Relaxed surfaces of Mn5O8 (C2/m)

Miller indices refer to the conventional cell with roughly a = 10.3 Å, b = 5.7 Å, c = 4.9 Å, beta = 109.4°. A slab's termination, or an adsorbate's site, needn't be the most stable one. Unless it was free, the lattice is the bulk crystal's, which may come from another functional.

A (100) slab with CO added as an adsorbate (CMn10O17), relaxed in r2SCAN+U with the first 8 atoms held:
28
Lattice="4.8761 0 0 0 5.7313 0 0 0 23.4533" pbc="T T F"
Mn 2.44 2.86 6.394
O 4.309 2.859 6.91
O 1.567 1.265 6.994
O 1.566 4.452 6.995
O 4.038 5.725 7.047
Mn 0.018 1.453 8.004
Mn 0.017 4.265 8.005
Mn 2.452 5.725 8.038
O 0.689 2.859 9.031
O 0.786 5.724 9.036
O 3.338 1.305 9.089
O 3.337 4.414 9.089
Mn 2.419 2.858 10.178
Mn 4.162 5.725 10.769
O 3.239 1.555 11.849
O 3.24 4.159 11.845
O 0.913 2.858 11.912
O 1.033 5.726 11.9
Mn 1.689 1.395 12.936
Mn 4.125 2.858 12.906
Mn 1.692 4.324 12.933
O 0.121 1.558 13.936
O 2.536 2.86 13.901
O 0.124 4.164 13.925
O 2.317 5.726 14.015
Mn 4.151 5.728 14.691
C 4.573 5.284 16.754
O 0.093 4.861 17.723
